Relaxed surfaces of Ti4C3Zn (P63/mmc)

Miller indices refer to the conventional cell with roughly a = 3.1 Å, c = 23.4 Å. A slab's termination, or an adsorbate's site, needn't be the most stable one. Unless it was free, the lattice is the bulk crystal's, which may come from another functional.

A (0001) slab (6 C, 8 Ti and 2 Zn atoms), relaxed in r2SCAN with the first 9 atoms held:
16
Lattice="3.0694 0 0 -1.5347 2.6582 0 0 0 35.913" pbc="T T F"
Ti 0 1.772 12.012
C 0 0 13.217
Ti 1.535 0.886 14.421
C 0 1.772 15.77
Ti 0 0 16.83
Zn 1.535 0.886 19.083
Ti 0 0 21.337
C 0 1.772 22.397
Ti 1.535 0.886 23.745
Zn 0 1.772 7.496
Ti 0 0 9.6
C 1.535 0.886 10.66
C 0 0 24.95
Ti 0 1.772 26.142
C 1.535 0.886 27.524
Ti 0 0 28.537
